Relaxed structures: Pnma Ni2Si(001) on P42/mnm TaO2(100)

3 cells of Ni2Si(001) on 4 of TaO2(100), with [100] along [010]; the film is strained by +2.9% and +0.7% in the plane and −1.3% along its normal. The learned potential PET-MAD placed the film on the substrate, for up to three pairs of terminations. DFT then relaxed up to 6 Å on each side of the interface, with the rest of the substrate held and the rest of the film rigid, and the same atoms of each slab alone.

The interface (48 Ni, 40 O, 24 Si and 20 Ta atoms), relaxed in r2SCAN+rVV10:
132
Lattice="0 4.948 0 -11.4136 0 0 0 0 40.32" pbc="T T F"
O -9.983 0.385 7.366
O -7.13 0.385 7.366
O -4.277 0.385 7.366
O -1.423 0.385 7.366
Ta -11.409 4.895 8.602
Ta -8.555 4.895 8.602
Ta -5.702 4.895 8.602
Ta -2.848 4.895 8.602
O -9.984 3.616 9.295
O -7.131 3.616 9.295
O -4.277 3.616 9.295
O -1.424 3.616 9.295
O -8.565 1.283 9.952
O -5.711 1.283 9.952
O -2.858 1.283 9.952
O -0.004 1.283 9.952
Ta -9.988 2.454 10.979
Ta -7.134 2.454 10.979
Ta -4.281 2.454 10.979
Ta -1.427 2.454 10.979
O -8.564 3.616 11.948
O -5.711 3.616 11.948
O -2.858 3.616 11.948
O -0.004 3.616 11.948
O -9.989 1.103 12.399
O -7.136 1.103 12.399
O -4.283 1.103 12.399
O -1.429 1.103 12.399
Ta -8.56 0 13.444
Ta -5.707 0 13.444
Ta -2.853 0 13.444
Ta 0 0 13.444
O -7.135 3.77 14.335
O -9.991 3.773 14.36
O -4.279 3.789 14.382
O -1.431 3.825 14.448
O -0.017 1.348 14.894
O -8.573 1.365 14.925
O -5.696 1.372 14.927
O -2.849 1.351 14.891
Ta -10.127 2.489 15.912
Ta -7.137 2.509 15.925
Ta -4.147 2.49 15.917
Ta -1.432 2.466 15.974
O -8.58 3.482 16.581
O -5.698 3.476 16.608
O -11.379 3.68 16.839
O -2.888 3.673 16.855
O -1.432 1.118 17.433
O -9.94 1.203 17.427
O -4.327 1.198 17.433
O -7.16 1.317 17.558
Ta -11.287 0.051 18.48
Ta -2.942 0.062 18.476
Ta -8.573 0.686 18.94
Ta -5.755 0.667 18.889
O -9.69 3.947 18.877
O -4.555 4.004 18.91
O -1.428 3.918 18.967
O -7.149 4.238 19.096
Ni -1.356 2.574 20.27
Ni -4.987 2.724 20.257
Ni -9.125 2.809 20.29
Si -10.862 1.432 20.697
Si -3.233 1.404 20.754
Si -7.07 1.795 20.838
Ni -7.052 4.159 21.071
Ni -10.919 4.145 21.213
Ni -3.208 4.113 21.218
Ni -8.941 0.896 21.865
Ni -5.19 0.89 21.886
Ni -1.335 0.865 22
Si -1.345 3.536 22.383
Si -8.945 3.635 22.409
Si -5.179 3.617 22.388
Ni -10.825 2.304 22.973
Ni -7.062 2.345 23.044
Ni -3.283 2.299 22.972
Ni -10.855 4.789 23.628
Ni -7.06 4.799 23.575
Ni -3.26 4.791 23.62
Si -8.959 1.08 24.198
Si -5.16 1.076 24.207
Si -1.35 1.072 24.249
Ni -8.958 3.346 24.625
Ni -5.155 3.345 24.616
Ni -1.354 3.336 24.612
Ni -10.856 1.647 25.435
Ni -7.06 1.636 25.44
Ni -3.26 1.646 25.433
Si -10.862 3.926 25.786
Si -7.057 3.926 25.786
Si -3.253 3.926 25.786
Ni -8.959 0.217 26.433
Ni -5.155 0.217 26.433
Ni -1.35 0.217 26.433
Ni -8.959 2.691 27.043
Ni -5.155 2.691 27.043
Ni -1.35 2.691 27.043
Si -10.861 1.452 27.689
Si -7.057 1.452 27.689
Si -3.252 1.452 27.689
Ni -10.862 4.12 28.051
Ni -7.057 4.12 28.051
Ni -3.252 4.12 28.051
Ni -8.96 0.857 28.869
Ni -5.156 0.857 28.869
Ni -1.351 0.857 28.869
Si -8.96 3.516 29.26
Si -5.155 3.516 29.26
Si -1.351 3.516 29.26
Ni -10.863 2.285 29.884
Ni -7.058 2.285 29.884
Ni -3.254 2.285 29.884
Ni -10.864 4.753 30.44
Ni -7.059 4.753 30.44
Ni -3.255 4.753 30.44
Si -8.96 1.068 31.112
Si -5.155 1.068 31.112
Si -1.351 1.068 31.112
Ni -8.96 3.282 31.553
Ni -5.156 3.282 31.553
Ni -1.351 3.282 31.553
Ni -10.863 1.672 32.319
Ni -7.059 1.672 32.319
Ni -3.254 1.672 32.319
Si -10.862 4.021 32.684
Si -7.058 4.021 32.684
Si -3.253 4.021 32.684
Ni -8.96 0.22 33.148
Ni -5.155 0.22 33.148
Ni -1.351 0.22 33.148

The strained slab of Pnma Ni2Si(001) alone (48 Ni and 24 Si atoms), relaxed in r2SCAN+rVV10:
72
Lattice="0 4.948 0 -11.4136 0 0 0 0 25.92" pbc="T T F"
Ni -8.786 2.502 6.554
Ni -4.981 2.502 6.555
Ni -1.175 2.502 6.554
Si -10.687 1.33 6.99
Si -6.883 1.331 6.99
Si -3.078 1.332 6.99
Ni -10.687 3.958 7.392
Ni -6.883 3.959 7.392
Ni -3.078 3.959 7.392
Ni -8.785 0.615 8.152
Ni -4.98 0.615 8.151
Ni -1.176 0.615 8.152
Si -8.785 3.35 8.582
Si -1.176 3.35 8.582
Si -4.98 3.35 8.582
Ni -10.687 2.073 9.238
Ni -6.882 2.073 9.238
Ni -3.078 2.073 9.238
Ni -10.688 4.558 9.828
Ni -6.884 4.558 9.828
Ni -3.079 4.558 9.828
Si -8.786 0.866 10.436
Si -4.981 0.866 10.435
Si -1.177 0.866 10.436
Ni -8.786 3.132 10.823
Ni -4.981 3.132 10.823
Ni -1.177 3.132 10.823
Ni -10.688 1.427 11.66
Ni -6.884 1.427 11.66
Ni -3.079 1.427 11.66
Si -10.688 3.708 12.008
Si -6.884 3.708 12.008
Si -3.079 3.708 12.008
Ni -8.786 4.947 12.655
Ni -4.981 4.947 12.655
Ni -1.177 4.947 12.655
Ni -8.786 2.473 13.264
Ni -4.981 2.473 13.264
Ni -1.177 2.473 13.264
Si -10.688 1.234 13.911
Si -6.883 1.234 13.911
Si -3.079 1.234 13.911
Ni -10.688 3.902 14.272
Ni -6.884 3.902 14.272
Ni -3.079 3.902 14.272
Ni -8.787 0.639 15.09
Ni -4.982 0.639 15.09
Ni -1.178 0.639 15.09
Si -8.786 3.298 15.481
Si -4.982 3.298 15.481
Si -1.177 3.298 15.481
Ni -10.689 2.067 16.105
Ni -6.885 2.067 16.105
Ni -3.08 2.067 16.105
Ni -10.69 4.535 16.662
Ni -6.886 4.535 16.662
Ni -3.081 4.535 16.662
Si -8.786 0.85 17.333
Si -4.982 0.85 17.333
Si -1.177 0.85 17.333
Ni -8.787 3.064 17.774
Ni -4.982 3.064 17.774
Ni -1.178 3.064 17.774
Ni -10.69 1.454 18.54
Ni -6.885 1.454 18.54
Ni -3.081 1.454 18.54
Si -10.689 3.803 18.905
Si -6.884 3.803 18.905
Si -3.08 3.803 18.905
Ni -8.787 0.002 19.369
Ni -4.982 0.002 19.369
Ni -1.177 0.002 19.369

The interface (48 Ni, 40 O, 24 Si and 20 Ta atoms), relaxed in r2SCAN+rVV10:
132
Lattice="0 4.948 0 -11.4136 0 0 0 0 40.32" pbc="T T F"
O -9.983 0.385 7.391
O -7.13 0.385 7.391
O -4.277 0.385 7.391
O -1.423 0.385 7.391
Ta -11.409 4.895 8.627
Ta -8.555 4.895 8.627
Ta -5.702 4.895 8.627
Ta -2.848 4.895 8.627
O -9.984 3.616 9.32
O -7.131 3.616 9.32
O -4.277 3.616 9.32
O -1.424 3.616 9.32
O -8.565 1.283 9.978
O -5.711 1.283 9.978
O -2.858 1.283 9.978
O -0.004 1.283 9.978
Ta -9.988 2.454 11.004
Ta -7.134 2.454 11.004
Ta -4.281 2.454 11.004
Ta -1.427 2.454 11.004
O -8.564 3.616 11.973
O -5.711 3.616 11.973
O -2.858 3.616 11.973
O -0.004 3.616 11.973
O -9.989 1.103 12.424
O -7.136 1.103 12.424
O -4.283 1.103 12.424
O -1.429 1.103 12.424
Ta -8.56 0 13.47
Ta -5.707 0 13.47
Ta -2.853 0 13.47
Ta 0 0 13.47
O -9.978 3.82 14.435
O -7.145 3.818 14.433
O -4.292 3.814 14.397
O -1.417 3.814 14.397
O -8.567 1.417 14.799
O -2.857 1.391 14.807
O -5.684 1.396 14.902
O -0.028 1.397 14.902
Ta -9.926 2.439 15.957
Ta -7.2 2.438 15.955
Ta -4.161 2.512 15.964
Ta -1.551 2.512 15.963
O -2.856 3.978 16.681
O -11.382 3.617 16.767
O -5.745 3.616 16.767
O -8.562 3.629 16.868
O -9.916 0.997 17.343
O -7.209 0.997 17.342
O -4.619 1.215 17.453
O -1.093 1.216 17.453
Ta -2.856 0.526 17.996
Ta -5.845 4.85 18.355
Ta -11.28 4.851 18.356
Ta -8.562 4.854 18.542
O -10.021 3.268 18.864
O -7.104 3.268 18.864
O -4.091 3.964 18.915
O -1.62 3.964 18.915
Si -2.856 3.199 19.908
Si -10.293 2.698 20.39
Si -6.83 2.698 20.39
Ni -2.855 1.061 20.483
Ni -10.477 0.538 20.614
Ni -6.646 0.538 20.614
Ni -4.804 2.272 21.297
Ni -0.905 2.272 21.298
Si -8.562 4.584 21.511
Ni -8.562 1.953 21.557
Si -4.719 0.038 21.692
Si -0.991 0.038 21.692
Ni -2.855 3.761 22.095
Ni -10.53 3.722 22.369
Ni -6.593 3.722 22.369
Ni -10.52 1.262 23.035
Ni -6.603 1.262 23.035
Ni -2.854 1.271 22.966
Si -4.736 2.514 23.574
Si -0.973 2.514 23.574
Si -8.561 2.538 23.695
Ni -8.561 4.834 23.838
Ni -4.728 4.781 23.957
Ni -0.981 4.781 23.957
Ni -10.485 3.094 24.805
Ni -6.638 3.094 24.805
Ni -2.854 3.102 24.757
Si -10.458 0.391 25.157
Si -6.665 0.391 25.157
Si -2.854 0.416 25.161
Ni -8.561 1.644 25.791
Ni -4.757 1.644 25.791
Ni -0.952 1.644 25.791
Ni -8.561 4.118 26.399
Ni -4.757 4.118 26.399
Ni -0.952 4.118 26.399
Si -10.464 2.879 27.046
Si -6.659 2.879 27.046
Si -2.855 2.879 27.046
Ni -10.464 0.599 27.408
Ni -6.659 0.599 27.408
Ni -2.855 0.599 27.408
Ni -8.562 2.285 28.232
Ni -4.757 2.285 28.232
Ni -0.952 2.285 28.232
Si -8.561 4.936 28.559
Si -4.757 4.936 28.559
Si -0.952 4.936 28.559
Ni -10.466 3.688 29.252
Ni -6.661 3.688 29.252
Ni -2.857 3.688 29.252
Ni -10.466 1.219 29.851
Ni -6.661 1.219 29.851
Ni -2.856 1.219 29.851
Si -8.56 2.468 30.492
Si -4.756 2.468 30.492
Si -0.951 2.468 30.492
Ni -8.564 4.736 30.76
Ni -4.76 4.736 30.76
Ni -0.955 4.736 30.76
Ni -10.463 3.009 31.729
Ni -6.658 3.009 31.729
Ni -2.853 3.009 31.729
Si -10.463 0.338 32.22
Si -6.659 0.338 32.22
Si -2.854 0.338 32.22
Ni -8.562 1.586 32.545
Ni -4.757 1.586 32.545
Ni -0.952 1.586 32.545
Ni -8.559 4.035 32.973
Ni -4.755 4.035 32.973
Ni -0.95 4.035 32.973

The strained slab of Pnma Ni2Si(001) alone (48 Ni and 24 Si atoms), relaxed in r2SCAN+rVV10:
72
Lattice="0 4.948 0 -11.4136 0 0 0 0 25.92" pbc="T T F"
Si -10.462 2.936 6.589
Si -6.658 2.936 6.588
Si -2.853 2.936 6.588
Ni -10.462 0.544 6.906
Ni -6.658 0.544 6.906
Ni -2.853 0.544 6.906
Ni -8.56 2.188 7.635
Ni -4.756 2.188 7.635
Ni -0.951 2.189 7.635
Si -8.56 4.832 7.942
Si -4.755 4.834 7.943
Si -0.951 4.834 7.943
Ni -10.463 3.706 8.709
Ni -6.658 3.706 8.709
Ni -2.853 3.706 8.708
Ni -10.463 1.254 9.293
Ni -6.658 1.254 9.293
Ni -2.853 1.254 9.293
Si -8.56 2.49 9.909
Si -4.756 2.49 9.909
Si -0.951 2.49 9.909
Ni -8.56 4.782 10.246
Ni -4.756 4.782 10.246
Ni -0.951 4.782 10.247
Ni -10.463 3.064 11.121
Ni -6.658 3.064 11.121
Ni -2.854 3.064 11.121
Si -10.463 0.389 11.457
Si -6.658 0.389 11.457
Si -2.854 0.389 11.457
Ni -8.561 1.63 12.106
Ni -4.756 1.63 12.106
Ni -0.952 1.63 12.106
Ni -8.561 4.104 12.715
Ni -4.756 4.104 12.715
Ni -0.952 4.104 12.715
Si -10.463 2.865 13.361
Si -6.659 2.865 13.361
Si -2.854 2.865 13.361
Ni -10.463 0.584 13.723
Ni -6.659 0.584 13.723
Ni -2.854 0.584 13.723
Ni -8.561 2.271 14.547
Ni -4.756 2.271 14.547
Ni -0.952 2.271 14.547
Si -8.561 4.921 14.874
Si -4.756 4.921 14.874
Si -0.951 4.921 14.874
Ni -10.465 3.673 15.567
Ni -6.661 3.673 15.567
Ni -2.856 3.673 15.567
Ni -10.465 1.204 16.167
Ni -6.66 1.204 16.167
Ni -2.856 1.204 16.167
Si -8.56 2.454 16.807
Si -4.755 2.454 16.807
Si -0.951 2.454 16.807
Ni -8.564 4.721 17.075
Ni -4.759 4.721 17.075
Ni -0.955 4.721 17.075
Ni -10.462 2.994 18.044
Ni -6.657 2.994 18.044
Ni -2.853 2.994 18.044
Si -10.463 0.323 18.535
Si -6.658 0.323 18.535
Si -2.854 0.323 18.535
Ni -8.561 1.572 18.86
Ni -4.756 1.572 18.86
Ni -0.952 1.572 18.86
Ni -8.559 4.021 19.288
Ni -4.754 4.021 19.288
Ni -0.95 4.021 19.288

The interface (48 Ni, 40 O, 24 Si and 20 Ta atoms), relaxed in r2SCAN+rVV10:
132
Lattice="0 4.948 0 -11.4136 0 0 0 0 40.32" pbc="T T F"
O -9.983 0.385 7.305
O -7.13 0.385 7.305
O -4.277 0.385 7.305
O -1.423 0.385 7.305
Ta -11.409 4.895 8.54
Ta -8.555 4.895 8.54
Ta -5.702 4.895 8.54
Ta -2.848 4.895 8.54
O -9.984 3.616 9.234
O -7.131 3.616 9.234
O -4.277 3.616 9.234
O -1.424 3.616 9.234
O -8.565 1.283 9.891
O -5.711 1.283 9.891
O -2.858 1.283 9.891
O -0.004 1.283 9.891
Ta -9.988 2.454 10.917
Ta -7.134 2.454 10.917
Ta -4.281 2.454 10.917
Ta -1.427 2.454 10.917
O -8.564 3.616 11.887
O -5.711 3.616 11.887
O -2.858 3.616 11.887
O -0.004 3.616 11.887
O -9.989 1.103 12.338
O -7.136 1.103 12.338
O -4.283 1.103 12.338
O -1.429 1.103 12.338
Ta -8.56 0 13.383
Ta -5.707 0 13.383
Ta -2.853 0 13.383
Ta 0 0 13.383
O -9.982 3.82 14.318
O -7.153 3.792 14.287
O -4.264 3.792 14.287
O -1.435 3.821 14.318
O -0.004 1.384 14.732
O -8.591 1.404 14.836
O -5.709 1.393 14.827
O -2.828 1.405 14.836
Ta -7.226 2.445 15.897
Ta -4.194 2.445 15.897
Ta -10.139 2.518 15.892
Ta -1.279 2.518 15.893
O -5.71 3.445 16.427
O -0.003 3.987 16.58
O -8.536 3.659 16.671
O -2.883 3.658 16.671
O -7.045 1.142 17.348
O -4.374 1.142 17.348
O -9.671 1.288 17.439
O -1.748 1.288 17.439
Ta -0.003 0.492 17.917
Ta -8.469 4.899 18.426
Ta -2.95 4.898 18.426
O -6.924 3.769 18.666
O -4.495 3.769 18.666
Ta -5.709 0.409 18.801
O -10.148 4.065 18.799
O -1.271 4.065 18.798
Ni -0.003 3.71 20.25
Ni -7.489 3.631 20.487
Ni -3.93 3.63 20.487
Si -7.633 1.325 20.601
Si -3.785 1.325 20.601
Si -0.003 1.45 20.604
Ni -9.503 0.178 21.27
Ni -1.917 0.178 21.27
Ni -5.71 0.303 21.423
Ni -9.543 2.624 21.781
Ni -1.876 2.624 21.78
Ni -5.71 2.674 21.928
Si -0.003 3.886 22.478
Si -7.628 3.945 22.616
Si -3.792 3.945 22.616
Ni -0.003 1.229 22.877
Ni -7.64 1.3 22.918
Ni -3.78 1.3 22.918
Ni -9.544 4.512 23.719
Ni -1.876 4.512 23.719
Ni -5.71 4.518 23.763
Si -5.71 1.847 24.084
Si -9.535 1.865 24.063
Si -1.885 1.865 24.063
Ni -0.003 3.08 24.719
Ni -7.63 3.074 24.754
Ni -3.79 3.074 24.754
Ni -7.617 0.604 25.35
Ni -3.803 0.604 25.35
Ni -0.003 0.611 25.35
Si -9.515 4.318 25.988
Si -5.71 4.318 25.988
Si -1.906 4.318 25.988
Ni -9.514 2.038 26.35
Ni -5.71 2.038 26.35
Ni -1.905 2.038 26.35
Ni -7.612 3.75 27.176
Ni -3.808 3.75 27.176
Ni -0.003 3.75 27.176
Si -7.612 1.47 27.538
Si -3.808 1.47 27.538
Si -0.003 1.47 27.538
Ni -9.514 0.231 28.185
Ni -5.71 0.231 28.185
Ni -1.905 0.231 28.185
Ni -9.512 2.71 28.744
Ni -5.708 2.71 28.744
Ni -1.903 2.71 28.744
Si -7.609 3.895 29.473
Si -3.805 3.895 29.473
Si 0 3.895 29.473
Ni -7.61 1.281 29.785
Ni -3.805 1.281 29.785
Ni -0.001 1.281 29.785
Ni -9.513 4.516 30.594
Ni -5.708 4.516 30.594
Ni -1.904 4.516 30.594
Si -9.512 1.92 30.918
Si -5.708 1.92 30.918
Si -1.903 1.92 30.918
Ni -7.611 3.127 31.788
Ni -3.806 3.127 31.788
Ni -0.002 3.127 31.788
Ni -7.611 0.606 32.167
Ni -3.806 0.606 32.167
Ni -0.002 0.606 32.167
Si -9.512 4.353 32.864
Si -5.708 4.353 32.864
Si -1.903 4.353 32.864
Ni -9.511 1.976 33.066
Ni -5.707 1.976 33.066
Ni -1.902 1.976 33.066

The strained slab of Pnma Ni2Si(001) alone (48 Ni and 24 Si atoms), relaxed in r2SCAN+rVV10:
72
Lattice="0 4.948 0 -11.4136 0 0 0 0 25.92" pbc="T T F"
Ni -7.613 3.704 6.64
Ni -3.808 3.704 6.64
Ni -0.004 3.704 6.64
Si -7.613 1.356 6.863
Si -3.809 1.356 6.863
Si -0.004 1.356 6.863
Ni -9.515 0.161 7.523
Ni -5.711 0.161 7.523
Ni -1.906 0.161 7.523
Ni -9.515 2.592 7.93
Ni -5.711 2.592 7.93
Ni -1.906 2.592 7.93
Si -7.613 3.877 8.784
Si -3.809 3.877 8.784
Si -0.004 3.877 8.784
Ni -7.613 1.254 9.136
Ni -3.809 1.255 9.136
Ni -0.004 1.254 9.136
Ni -9.516 4.512 9.923
Ni -5.711 4.512 9.923
Ni -1.907 4.512 9.923
Si -9.515 1.875 10.261
Si -5.711 1.875 10.261
Si -1.907 1.875 10.261
Ni -7.613 3.074 10.943
Ni -3.809 3.074 10.943
Ni -0.004 3.074 10.943
Ni -7.614 0.601 11.561
Ni -3.809 0.601 11.561
Ni -0.005 0.601 11.561
Si -9.516 4.312 12.186
Si -5.711 4.312 12.186
Si -1.907 4.312 12.186
Ni -9.516 2.032 12.547
Ni -5.711 2.032 12.547
Ni -1.907 2.032 12.547
Ni -7.614 3.744 13.374
Ni -3.809 3.744 13.374
Ni -0.005 3.744 13.374
Si -7.614 1.464 13.736
Si -3.809 1.464 13.736
Si -0.005 1.464 13.736
Ni -9.516 0.225 14.382
Ni -5.711 0.225 14.382
Ni -1.907 0.225 14.382
Ni -9.514 2.703 14.942
Ni -5.709 2.703 14.942
Ni -1.905 2.703 14.942
Si -7.61 3.889 15.671
Si -3.806 3.889 15.671
Si -0.001 3.889 15.671
Ni -7.611 1.274 15.983
Ni -3.806 1.274 15.983
Ni -0.002 1.274 15.983
Ni -9.514 4.51 16.792
Ni -5.71 4.51 16.792
Ni -1.905 4.51 16.792
Si -9.513 1.913 17.116
Si -5.709 1.913 17.116
Si -1.904 1.913 17.116
Ni -7.612 3.12 17.986
Ni -3.807 3.12 17.986
Ni -0.003 3.12 17.986
Ni -7.612 0.6 18.364
Ni -3.808 0.6 18.364
Ni -0.003 0.6 18.364
Si -9.514 4.347 19.061
Si -5.709 4.347 19.061
Si -1.905 4.347 19.061
Ni -9.512 1.97 19.263
Ni -5.708 1.97 19.263
Ni -1.903 1.97 19.263
